Relaxed surfaces of ScTi4N5 (Immm)

Miller indices refer to the conventional cell with roughly a = 3.0 Å, b = 4.3 Å, c = 15.2 Å. A slab's termination, or an adsorbate's site, needn't be the most stable one. Unless it was free, the lattice is the bulk crystal's, which may come from another functional.

A (010) slab with H added as an adsorbate (HN40Sc8Ti32), relaxed in RPBE with the first 40 atoms held:
81
Lattice="6.1099 0 0 0 15.2799 0 0 0 21.3913" pbc="T T F"
Sc 0 0 6.151
Sc 3.055 0 6.151
N 1.527 1.638 6.156
N 4.582 1.638 6.156
N 1.527 4.615 6.201
N 4.582 4.615 6.201
N 1.527 7.64 6.175
N 4.582 7.64 6.175
N 1.527 10.665 6.201
N 4.582 10.665 6.201
N 1.527 13.642 6.156
N 4.582 13.642 6.156
Ti 0 3.117 6.373
Ti 3.055 3.117 6.373
Ti 0 6.114 6.383
Ti 3.055 6.114 6.383
Ti 0 9.166 6.383
Ti 3.055 9.166 6.383
Ti 0 12.163 6.373
Ti 3.055 12.163 6.373
N 0 0 8.258
N 3.055 0 8.258
N 0 3.058 8.328
N 3.055 3.058 8.328
N 0 12.221 8.328
N 3.055 12.221 8.328
Ti 1.527 1.533 8.377
Ti 4.582 1.533 8.377
Ti 1.527 4.564 8.447
Ti 4.582 4.564 8.447
N 0 6.067 8.369
N 3.055 6.067 8.369
Sc 1.527 7.64 8.441
Sc 4.582 7.64 8.441
N 0 9.213 8.369
N 3.055 9.213 8.369
Ti 1.527 10.716 8.447
Ti 4.582 10.716 8.447
Ti 1.527 13.747 8.377
Ti 4.582 13.747 8.377
Sc 3.055 0 10.449
Ti 0 3.067 10.443
Ti 3.055 3.071 10.437
Ti 0 12.213 10.443
Ti 3.055 12.209 10.437
Sc 0 0 10.45
N 1.528 1.572 10.519
N 4.582 1.572 10.519
Ti 3.055 6.141 10.545
Ti 3.055 9.139 10.545
N 1.528 13.708 10.519
N 4.582 13.708 10.519
N 1.532 4.58 10.56
N 4.578 4.58 10.56
Ti 0 6.124 10.553
Ti 0 9.156 10.553
N 1.532 10.7 10.56
N 4.578 10.7 10.56
N 1.526 7.64 10.674
N 4.584 7.64 10.674
Ti 1.528 1.524 12.507
Ti 4.582 1.524 12.507
Ti 1.528 4.514 12.51
Ti 4.582 4.514 12.51
Ti 1.528 10.766 12.51
Ti 4.582 10.766 12.51
Ti 1.528 13.756 12.507
Ti 4.582 13.756 12.507
N 0 5.924 12.62
N 0 9.356 12.62
N 0 0 12.715
N 3.055 0 12.713
N 0 3.014 12.684
N 3.055 3.01 12.682
N 0 12.266 12.684
N 3.055 12.269 12.682
N 3.055 5.996 12.759
N 3.055 9.284 12.759
Sc 1.476 7.64 12.913
Sc 4.634 7.64 12.913
H 0 7.64 14.436

A (010) slab with H added as an adsorbate (HN40Sc8Ti32), relaxed in RPBE with the first 40 atoms held:
81
Lattice="6.1099 0 0 0 15.2799 0 0 0 21.3913" pbc="T T F"
Sc 0 0 6.151
Sc 3.055 0 6.151
N 1.527 1.638 6.156
N 4.582 1.638 6.156
N 1.527 4.615 6.201
N 4.582 4.615 6.201
N 1.527 7.64 6.175
N 4.582 7.64 6.175
N 1.527 10.665 6.201
N 4.582 10.665 6.201
N 1.527 13.642 6.156
N 4.582 13.642 6.156
Ti 0 3.117 6.373
Ti 3.055 3.117 6.373
Ti 0 6.114 6.383
Ti 3.055 6.114 6.383
Ti 0 9.166 6.383
Ti 3.055 9.166 6.383
Ti 0 12.163 6.373
Ti 3.055 12.163 6.373
N 0 0 8.258
N 3.055 0 8.258
N 0 3.058 8.328
N 3.055 3.058 8.328
N 0 12.221 8.328
N 3.055 12.221 8.328
Ti 1.527 1.533 8.377
Ti 4.582 1.533 8.377
Ti 1.527 4.564 8.447
Ti 4.582 4.564 8.447
N 0 6.067 8.369
N 3.055 6.067 8.369
Sc 1.527 7.64 8.441
Sc 4.582 7.64 8.441
N 0 9.213 8.369
N 3.055 9.213 8.369
Ti 1.527 10.716 8.447
Ti 4.582 10.716 8.447
Ti 1.527 13.747 8.377
Ti 4.582 13.747 8.377
Ti 0 12.206 10.45
Ti 3.055 12.206 10.45
Sc 0.001 0.005 10.451
Sc 3.054 0.005 10.451
N 1.527 1.579 10.53
N 4.582 1.585 10.526
Ti 0.025 3.104 10.461
Ti 3.03 3.104 10.461
Ti 0.031 6.078 10.541
Ti 3.024 6.078 10.541
Ti 0.004 9.173 10.518
Ti 3.051 9.173 10.518
N 1.527 13.71 10.523
N 4.582 13.71 10.522
N 1.527 4.584 10.572
N 4.582 4.584 10.575
N 1.527 7.637 10.638
N 4.582 7.641 10.628
N 1.527 10.7 10.565
N 4.582 10.698 10.563
Ti 1.527 1.527 12.522
Ti 4.582 1.538 12.502
Ti 4.582 4.532 12.539
Ti 1.527 10.752 12.521
Ti 4.582 10.755 12.518
Ti 1.527 13.755 12.51
Ti 4.582 13.758 12.508
N 0.001 0 12.712
N 3.054 0 12.712
N 3.065 3.017 12.672
N 6.1 3.017 12.672
N 3.072 6.02 12.703
N 6.092 6.02 12.703
Sc 4.582 7.644 12.732
N 0.002 9.281 12.732
N 3.053 9.281 12.732
N 0 12.257 12.687
N 3.055 12.257 12.687
Ti 1.527 4.509 12.767
Sc 1.527 7.633 12.758
H 1.527 4.524 14.547

A (010) slab with H added as an adsorbate (HN40Sc8Ti32), relaxed in RPBE with the first 40 atoms held:
81
Lattice="6.1099 0 0 0 15.2799 0 0 0 21.3913" pbc="T T F"
Sc 0 0 6.151
Sc 3.055 0 6.151
N 1.527 1.638 6.156
N 4.582 1.638 6.156
N 1.527 4.615 6.201
N 4.582 4.615 6.201
N 1.527 7.64 6.175
N 4.582 7.64 6.175
N 1.527 10.665 6.201
N 4.582 10.665 6.201
N 1.527 13.642 6.156
N 4.582 13.642 6.156
Ti 0 3.117 6.373
Ti 3.055 3.117 6.373
Ti 0 6.114 6.383
Ti 3.055 6.114 6.383
Ti 0 9.166 6.383
Ti 3.055 9.166 6.383
Ti 0 12.163 6.373
Ti 3.055 12.163 6.373
N 0 0 8.258
N 3.055 0 8.258
N 0 3.058 8.328
N 3.055 3.058 8.328
N 0 12.221 8.328
N 3.055 12.221 8.328
Ti 1.527 1.533 8.377
Ti 4.582 1.533 8.377
Ti 1.527 4.564 8.447
Ti 4.582 4.564 8.447
N 0 6.067 8.369
N 3.055 6.067 8.369
Sc 1.527 7.64 8.441
Sc 4.582 7.64 8.441
N 0 9.213 8.369
N 3.055 9.213 8.369
Ti 1.527 10.716 8.447
Ti 4.582 10.716 8.447
Ti 1.527 13.747 8.377
Ti 4.582 13.747 8.377
Ti 0.003 3.075 10.447
Ti 3.053 3.074 10.448
Ti 0.003 12.205 10.447
Ti 3.053 12.205 10.448
Sc -0.001 0 10.452
Sc 3.056 0 10.452
N 1.528 1.573 10.524
N 4.583 1.576 10.522
Ti 0.024 6.137 10.545
Ti 3.03 6.135 10.546
Ti 0.024 9.143 10.545
Ti 3.03 9.144 10.546
N 1.528 13.707 10.524
N 4.583 13.704 10.522
N 1.527 4.584 10.567
N 4.582 4.585 10.563
N 1.528 7.64 10.641
N 1.527 10.696 10.567
N 4.582 10.695 10.563
N 4.583 7.64 10.65
Ti 1.528 1.529 12.51
Ti 4.583 1.53 12.509
Ti 1.528 4.524 12.525
Ti 4.583 4.527 12.513
Ti 1.528 10.755 12.525
Ti 4.583 10.753 12.513
Ti 1.528 13.751 12.51
Ti 4.583 13.75 12.509
N 0 0 12.712
N 3.056 0 12.712
N 0.001 3.021 12.682
N 3.054 3.021 12.682
N 3.067 5.983 12.69
N 6.099 5.988 12.702
N 3.067 9.297 12.69
N 6.099 9.292 12.702
N 0.001 12.259 12.682
N 3.054 12.259 12.682
Sc 4.578 7.64 12.783
Sc 1.529 7.64 13
H 1.641 7.64 14.911

A (010) slab with OH added as an adsorbate (HN40OSc8Ti32), relaxed in RPBE with the first 40 atoms held:
82
Lattice="6.1099 0 0 0 15.2799 0 0 0 21.3913" pbc="T T F"
Sc 0 0 6.151
Sc 3.055 0 6.151
N 1.527 1.638 6.156
N 4.582 1.638 6.156
N 1.527 4.615 6.201
N 4.582 4.615 6.201
N 1.527 7.64 6.175
N 4.582 7.64 6.175
N 1.527 10.665 6.201
N 4.582 10.665 6.201
N 1.527 13.642 6.156
N 4.582 13.642 6.156
Ti 0 3.117 6.373
Ti 3.055 3.117 6.373
Ti 0 6.114 6.383
Ti 3.055 6.114 6.383
Ti 0 9.166 6.383
Ti 3.055 9.166 6.383
Ti 0 12.163 6.373
Ti 3.055 12.163 6.373
N 0 0 8.258
N 3.055 0 8.258
N 0 3.058 8.328
N 3.055 3.058 8.328
N 0 12.221 8.328
N 3.055 12.221 8.328
Ti 1.527 1.533 8.377
Ti 4.582 1.533 8.377
Ti 1.527 4.564 8.447
Ti 4.582 4.564 8.447
N 0 6.067 8.369
N 3.055 6.067 8.369
Sc 1.527 7.64 8.441
Sc 4.582 7.64 8.441
N 0 9.213 8.369
N 3.055 9.213 8.369
Ti 1.527 10.716 8.447
Ti 4.582 10.716 8.447
Ti 1.527 13.747 8.377
Ti 4.582 13.747 8.377
Sc 0 -0.001 10.45
Sc 3.055 -0.001 10.45
Ti 0 3.067 10.444
Ti 3.055 3.07 10.435
Ti 0 12.211 10.444
Ti 3.055 12.209 10.435
N 1.528 1.571 10.518
N 4.582 1.571 10.518
Ti 0 9.149 10.548
N 1.528 13.708 10.518
N 4.582 13.708 10.518
N 1.533 4.581 10.557
N 4.577 4.581 10.557
Ti 0 6.13 10.552
Ti 3.055 6.148 10.553
Ti 3.055 9.134 10.552
N 1.533 10.699 10.559
N 4.577 10.699 10.559
N 1.527 7.64 10.676
N 4.583 7.64 10.676
Ti 1.527 1.523 12.505
Ti 4.582 1.523 12.505
Ti 1.53 4.511 12.505
Ti 4.58 4.511 12.505
Ti 1.529 10.769 12.508
Ti 4.581 10.769 12.508
Ti 1.527 13.754 12.505
Ti 4.582 13.754 12.505
N 0 5.91 12.611
N 0 9.357 12.602
N 0 -0.001 12.714
N 3.055 -0.001 12.713
N 0 3.012 12.684
N 3.055 3.01 12.683
N 0 12.265 12.682
N 3.055 12.268 12.682
N 3.055 6.002 12.773
N 3.055 9.279 12.761
Sc 1.472 7.651 12.944
Sc 4.638 7.651 12.944
O 0 7.697 14.63
H 0 6.88 15.155

A (010) slab with OH added as an adsorbate (HN40OSc8Ti32), relaxed in RPBE with the first 40 atoms held:
82
Lattice="6.1099 0 0 0 15.2799 0 0 0 21.3913" pbc="T T F"
Sc 0 0 6.151
Sc 3.055 0 6.151
N 1.527 1.638 6.156
N 4.582 1.638 6.156
N 1.527 4.615 6.201
N 4.582 4.615 6.201
N 1.527 7.64 6.175
N 4.582 7.64 6.175
N 1.527 10.665 6.201
N 4.582 10.665 6.201
N 1.527 13.642 6.156
N 4.582 13.642 6.156
Ti 0 3.117 6.373
Ti 3.055 3.117 6.373
Ti 0 6.114 6.383
Ti 3.055 6.114 6.383
Ti 0 9.166 6.383
Ti 3.055 9.166 6.383
Ti 0 12.163 6.373
Ti 3.055 12.163 6.373
N 0 0 8.258
N 3.055 0 8.258
N 0 3.058 8.328
N 3.055 3.058 8.328
N 0 12.221 8.328
N 3.055 12.221 8.328
Ti 1.527 1.533 8.377
Ti 4.582 1.533 8.377
Ti 1.527 4.564 8.447
Ti 4.582 4.564 8.447
N 0 6.067 8.369
N 3.055 6.067 8.369
Sc 1.527 7.64 8.441
Sc 4.582 7.64 8.441
N 0 9.213 8.369
N 3.055 9.213 8.369
Ti 1.527 10.716 8.447
Ti 4.582 10.716 8.447
Ti 1.527 13.747 8.377
Ti 4.582 13.747 8.377
Ti 0.002 3.075 10.444
Ti 3.053 3.075 10.444
Ti 0.002 12.205 10.444
Ti 3.053 12.205 10.444
Sc 3.056 0 10.452
Sc 6.109 0 10.452
N 1.527 1.572 10.522
N 4.582 1.576 10.52
Ti 0.03 6.137 10.546
Ti 3.025 6.137 10.546
Ti 0.03 9.143 10.546
Ti 3.025 9.143 10.546
N 1.527 13.708 10.522
N 4.582 13.704 10.52
N 1.527 4.582 10.564
N 4.582 4.587 10.563
N 1.527 7.64 10.65
N 4.582 7.64 10.644
N 1.527 10.697 10.564
N 4.582 10.693 10.563
Ti 1.527 1.529 12.508
Ti 4.582 1.529 12.507
Ti 1.527 4.526 12.52
Ti 4.582 4.526 12.512
Ti 1.527 10.753 12.52
Ti 4.582 10.754 12.512
Ti 1.527 13.75 12.508
Ti 4.582 13.751 12.507
N 0 0 12.714
N 3.054 0 12.714
N -0.001 3.021 12.684
N 3.055 3.021 12.684
N 3.066 5.983 12.694
N 6.099 5.983 12.694
N 3.066 9.296 12.694
N 6.099 9.296 12.694
N -0.001 12.259 12.684
N 3.055 12.259 12.684
Sc 4.582 7.64 12.759
Sc 1.527 7.64 13.116
O 1.527 7.641 15.043
H 1.527 7.621 16.003

A (105) slab with H added as an adsorbate (HN40Sc8Ti32), relaxed in RPBE with the first 40 atoms held:
81
Lattice="8.6551 0 0 -2.1638 10.8027 0 0 0 21.475" pbc="T T F"
N 0 2.188 6.234
Sc 2.164 2.185 6.189
N 4.328 2.188 6.234
Sc 6.491 2.185 6.189
N 2.164 4.414 6.241
N 6.492 4.414 6.241
N 0 6.494 6.216
N 4.328 6.494 6.216
N 2.164 8.631 6.24
N 6.492 8.631 6.24
N 0 10.731 6.163
N 4.328 10.731 6.163
Ti 0 4.417 6.423
Ti 4.327 4.417 6.423
Ti 2.164 6.519 6.435
Ti 6.491 6.519 6.435
Ti 0.001 8.594 6.397
Ti 4.328 8.594 6.397
Ti 2.164 10.721 6.38
Ti 6.492 10.721 6.38
N 0 0.005 8.345
N 4.328 0.005 8.345
Sc 2.164 0.042 8.432
Sc 6.491 0.042 8.432
Ti 0 2.208 8.413
N 2.164 2.217 8.353
Ti 4.328 2.208 8.413
N 6.491 2.217 8.353
N 0 4.325 8.399
N 4.327 4.325 8.399
Ti 0 6.447 8.423
Ti 4.328 6.447 8.423
N 2.164 6.487 8.413
N 6.491 6.487 8.413
N 0 8.604 8.365
N 4.328 8.604 8.365
Ti 2.164 4.309 8.489
Ti 6.492 4.309 8.489
Ti 2.164 8.641 8.468
Ti 6.491 8.641 8.468
Ti 4.333 0.009 10.507
Ti 8.649 0.016 10.504
Ti 2.166 2.207 10.539
Ti 6.49 2.231 10.542
Ti -0.051 4.342 10.504
Ti 4.379 4.341 10.506
Sc -0.001 8.603 10.542
Sc 4.329 8.602 10.545
N 2.163 0.049 10.61
N 6.492 0.05 10.61
N 0.001 2.166 10.569
N 4.328 2.164 10.569
N 2.164 4.322 10.574
N 6.491 4.323 10.6
N 0.001 6.43 10.63
Ti 2.166 6.439 10.56
N 4.327 6.431 10.631
Ti 6.49 6.417 10.597
N 2.164 8.644 10.631
N 6.491 8.65 10.626
Ti 0.026 2.137 12.547
Ti 4.301 2.136 12.546
Ti 2.164 4.241 12.542
Ti 2.16 0.055 12.575
Ti 6.497 0.063 12.572
Ti 2.162 8.736 12.596
Ti 6.495 8.725 12.587
N -0.001 0.025 12.728
N 4.328 0.018 12.727
N 6.491 2.147 12.749
N 2.165 2.159 12.75
N 0.02 4.239 12.704
N 4.309 4.237 12.703
N 2.164 6.462 12.738
N 6.491 6.542 12.69
Ti 6.492 4.198 12.76
Sc -0.004 6.461 12.812
Sc 4.332 6.464 12.814
N 0.003 8.726 12.806
N 4.323 8.726 12.807
H 6.498 4.385 14.546

A (105) slab with H added as an adsorbate (HN40Sc8Ti32), relaxed in RPBE with the first 40 atoms held:
81
Lattice="8.6551 0 0 -2.1638 10.8027 0 0 0 21.475" pbc="T T F"
N 0 2.188 6.234
Sc 2.164 2.185 6.189
N 4.328 2.188 6.234
Sc 6.491 2.185 6.189
N 2.164 4.414 6.241
N 6.492 4.414 6.241
N 0 6.494 6.216
N 4.328 6.494 6.216
N 2.164 8.631 6.24
N 6.492 8.631 6.24
N 0 10.731 6.163
N 4.328 10.731 6.163
Ti 0 4.417 6.423
Ti 4.327 4.417 6.423
Ti 2.164 6.519 6.435
Ti 6.491 6.519 6.435
Ti 0.001 8.594 6.397
Ti 4.328 8.594 6.397
Ti 2.164 10.721 6.38
Ti 6.492 10.721 6.38
N 0 0.005 8.345
N 4.328 0.005 8.345
Sc 2.164 0.042 8.432
Sc 6.491 0.042 8.432
Ti 0 2.208 8.413
N 2.164 2.217 8.353
Ti 4.328 2.208 8.413
N 6.491 2.217 8.353
N 0 4.325 8.399
N 4.327 4.325 8.399
Ti 0 6.447 8.423
Ti 4.328 6.447 8.423
N 2.164 6.487 8.413
N 6.491 6.487 8.413
N 0 8.604 8.365
N 4.328 8.604 8.365
Ti 2.164 4.309 8.489
Ti 6.492 4.309 8.489
Ti 2.164 8.641 8.468
Ti 6.491 8.641 8.468
Ti 0.015 0.002 10.505
Ti 4.311 0.003 10.506
Ti 2.161 2.196 10.55
Ti 6.496 2.206 10.541
Ti 0.012 4.338 10.474
Ti 4.315 4.338 10.47
Ti 6.491 6.452 10.548
Sc -0.001 8.614 10.541
Sc 4.328 8.613 10.525
N 2.163 0.044 10.61
N 6.491 0.056 10.602
N -0.003 2.167 10.556
N 4.332 2.164 10.555
N 2.166 4.324 10.578
N 6.49 4.325 10.572
N 0 6.44 10.627
N 4.328 6.43 10.613
Ti 2.165 6.455 10.551
N 2.166 8.646 10.634
N 6.489 8.645 10.635
Ti -0.042 2.144 12.534
Ti 4.368 2.14 12.531
Ti 2.179 4.221 12.549
Ti 6.477 4.233 12.542
Ti 6.491 0.088 12.565
Ti 2.166 0.15 12.575
Ti 2.284 8.721 12.591
Ti 6.372 8.72 12.591
N 0.003 0.024 12.748
N 4.325 0.024 12.748
N 0 4.233 12.742
N 4.327 4.236 12.74
N 2.166 6.48 12.749
N 2.165 2.162 12.752
N 6.491 2.163 12.759
Sc 0.001 6.384 12.761
Sc 4.327 6.424 12.768
N 6.489 6.479 12.751
N 4.327 8.712 12.809
N 0.001 8.727 12.994
H -0.001 8.721 14.027

A (105) slab with H added as an adsorbate (HN40Sc8Ti32), relaxed in RPBE with the first 40 atoms held:
81
Lattice="8.6551 0 0 -2.1638 10.8027 0 0 0 21.475" pbc="T T F"
N 0 2.188 6.234
Sc 2.164 2.185 6.189
N 4.328 2.188 6.234
Sc 6.491 2.185 6.189
N 2.164 4.414 6.241
N 6.492 4.414 6.241
N 0 6.494 6.216
N 4.328 6.494 6.216
N 2.164 8.631 6.24
N 6.492 8.631 6.24
N 0 10.731 6.163
N 4.328 10.731 6.163
Ti 0 4.417 6.423
Ti 4.327 4.417 6.423
Ti 2.164 6.519 6.435
Ti 6.491 6.519 6.435
Ti 0.001 8.594 6.397
Ti 4.328 8.594 6.397
Ti 2.164 10.721 6.38
Ti 6.492 10.721 6.38
N 0 0.005 8.345
N 4.328 0.005 8.345
Sc 2.164 0.042 8.432
Sc 6.491 0.042 8.432
Ti 0 2.208 8.413
N 2.164 2.217 8.353
Ti 4.328 2.208 8.413
N 6.491 2.217 8.353
N 0 4.325 8.399
N 4.327 4.325 8.399
Ti 0 6.447 8.423
Ti 4.328 6.447 8.423
N 2.164 6.487 8.413
N 6.491 6.487 8.413
N 0 8.604 8.365
N 4.328 8.604 8.365
Ti 2.164 4.309 8.489
Ti 6.492 4.309 8.489
Ti 2.164 8.641 8.468
Ti 6.491 8.641 8.468
Ti 0.004 0.001 10.505
Ti 4.323 0.007 10.506
Ti 2.161 2.213 10.546
Ti 6.495 2.209 10.547
Ti 0.001 4.37 10.503
Ti 4.327 4.355 10.488
Sc 4.327 8.594 10.545
N 2.163 0.048 10.61
N 6.492 0.046 10.611
N 0 2.159 10.563
N 4.328 2.167 10.566
N 2.162 4.328 10.585
N 6.494 4.327 10.584
N 0.001 6.432 10.597
Ti 2.111 6.44 10.601
N 4.328 6.428 10.62
Ti 6.545 6.442 10.601
Sc 0 8.583 10.563
N 2.163 8.644 10.635
N 6.493 8.642 10.635
Ti -0.002 2.137 12.539
Ti 4.329 2.145 12.541
Ti 2.167 0.055 12.578
Ti 6.49 0.058 12.576
Ti 2.145 4.24 12.56
Ti 6.509 4.24 12.559
Ti 2.163 8.739 12.603
Ti 6.494 8.74 12.603
N -0.001 0.022 12.723
N 4.328 0.026 12.723
N 2.162 2.162 12.744
N 6.493 2.16 12.745
N 0.001 4.231 12.706
N 4.328 4.242 12.728
N 2.161 6.471 12.702
N 6.495 6.468 12.702
Sc 4.328 6.461 12.796
N -0.001 8.75 12.802
N 4.326 8.724 12.803
Sc 0 6.482 13.146
H -0.001 6.39 15.044

A (105) slab with OH added as an adsorbate (HN40OSc8Ti32), relaxed in RPBE with the first 40 atoms held:
82
Lattice="8.6551 0 0 -2.1638 10.8027 0 0 0 21.475" pbc="T T F"
N 0 2.188 6.234
Sc 2.164 2.185 6.189
N 4.328 2.188 6.234
Sc 6.491 2.185 6.189
N 2.164 4.414 6.241
N 6.492 4.414 6.241
N 0 6.494 6.216
N 4.328 6.494 6.216
N 2.164 8.631 6.24
N 6.492 8.631 6.24
N 0 10.731 6.163
N 4.328 10.731 6.163
Ti 0 4.417 6.423
Ti 4.327 4.417 6.423
Ti 2.164 6.519 6.435
Ti 6.491 6.519 6.435
Ti 0.001 8.594 6.397
Ti 4.328 8.594 6.397
Ti 2.164 10.721 6.38
Ti 6.492 10.721 6.38
N 0 0.005 8.345
N 4.328 0.005 8.345
Sc 2.164 0.042 8.432
Sc 6.491 0.042 8.432
Ti 0 2.208 8.413
N 2.164 2.217 8.353
Ti 4.328 2.208 8.413
N 6.491 2.217 8.353
N 0 4.325 8.399
N 4.327 4.325 8.399
Ti 0 6.447 8.423
Ti 4.328 6.447 8.423
N 2.164 6.487 8.413
N 6.491 6.487 8.413
N 0 8.604 8.365
N 4.328 8.604 8.365
Ti 2.164 4.309 8.489
Ti 6.492 4.309 8.489
Ti 2.164 8.641 8.468
Ti 6.491 8.641 8.468
Ti 0.005 0.001 10.505
Ti 4.321 0.008 10.506
Ti 2.161 2.214 10.546
Ti 6.496 2.21 10.547
Ti 0.001 4.372 10.503
Ti 4.326 4.355 10.486
Sc 4.327 8.594 10.545
N 2.163 0.048 10.61
N 6.492 0.047 10.61
N 0.001 2.16 10.563
N 4.328 2.169 10.565
N 2.161 4.33 10.583
N 6.494 4.328 10.583
N 0.001 6.431 10.596
Ti 2.104 6.44 10.606
N 4.328 6.428 10.619
Ti 6.552 6.442 10.605
Sc 0.001 8.581 10.566
N 2.163 8.644 10.634
N 6.493 8.642 10.634
Ti -0.002 2.139 12.539
Ti 4.329 2.148 12.539
Ti 2.168 0.054 12.577
Ti 6.489 0.059 12.574
Ti 2.141 4.244 12.556
Ti 6.513 4.244 12.555
Ti 2.162 8.738 12.6
Ti 6.496 8.74 12.601
N -0.001 0.024 12.725
N 4.329 0.028 12.725
N 2.162 2.164 12.746
N 6.494 2.162 12.747
N 0.001 4.232 12.709
N 4.328 4.244 12.73
N 2.158 6.472 12.704
N 6.497 6.469 12.704
Sc 4.328 6.461 12.789
N 4.327 8.725 12.805
N 0 8.758 12.804
Sc 0 6.484 13.258
O 0.001 6.427 15.177
H -0.008 6.384 16.136

A (105) slab with OH added as an adsorbate (HN40OSc8Ti32), relaxed in RPBE with the first 40 atoms held:
82
Lattice="8.6551 0 0 -2.1638 10.8027 0 0 0 21.475" pbc="T T F"
N 0 2.188 6.234
Sc 2.164 2.185 6.189
N 4.328 2.188 6.234
Sc 6.491 2.185 6.189
N 2.164 4.414 6.241
N 6.492 4.414 6.241
N 0 6.494 6.216
N 4.328 6.494 6.216
N 2.164 8.631 6.24
N 6.492 8.631 6.24
N 0 10.731 6.163
N 4.328 10.731 6.163
Ti 0 4.417 6.423
Ti 4.327 4.417 6.423
Ti 2.164 6.519 6.435
Ti 6.491 6.519 6.435
Ti 0.001 8.594 6.397
Ti 4.328 8.594 6.397
Ti 2.164 10.721 6.38
Ti 6.492 10.721 6.38
N 0 0.005 8.345
N 4.328 0.005 8.345
Sc 2.164 0.042 8.432
Sc 6.491 0.042 8.432
Ti 0 2.208 8.413
N 2.164 2.217 8.353
Ti 4.328 2.208 8.413
N 6.491 2.217 8.353
N 0 4.325 8.399
N 4.327 4.325 8.399
Ti 0 6.447 8.423
Ti 4.328 6.447 8.423
N 2.164 6.487 8.413
N 6.491 6.487 8.413
N 0 8.604 8.365
N 4.328 8.604 8.365
Ti 2.164 4.309 8.489
Ti 6.492 4.309 8.489
Ti 2.164 8.641 8.468
Ti 6.491 8.641 8.468
Ti 0.004 0.011 10.506
Ti 4.322 0.017 10.506
Ti 2.163 2.238 10.545
Ti 6.493 2.209 10.536
Ti 0.048 4.344 10.5
Ti 4.28 4.344 10.499
Sc 0.001 8.604 10.544
Sc 4.327 8.605 10.54
N 2.164 0.054 10.614
N 6.49 0.05 10.608
N 0 2.166 10.565
N 4.328 2.169 10.565
N 2.164 4.321 10.635
N 6.491 4.324 10.57
N 0.001 6.434 10.628
Ti 2.163 6.416 10.589
N 4.328 6.433 10.626
Ti 6.494 6.441 10.559
N 6.492 8.645 10.63
N 2.164 8.651 10.626
Ti -0.033 2.141 12.537
Ti 4.359 2.143 12.537
Ti 6.492 4.245 12.537
Ti 2.169 0.06 12.572
Ti 6.488 0.056 12.573
Ti 2.17 8.723 12.587
Ti 6.488 8.737 12.594
N 0 0.02 12.728
N 4.329 0.027 12.729
N 6.492 2.159 12.748
N -0.028 4.236 12.687
N 4.357 4.238 12.688
N 6.492 6.464 12.737
N 2.164 6.551 12.699
N 2.163 2.153 12.759
Sc 0.004 6.468 12.804
Sc 4.324 6.464 12.801
N -0.006 8.732 12.805
N 4.331 8.729 12.803
Ti 2.163 4.192 12.864
O 2.161 4.429 14.771
H 2.155 3.645 15.34
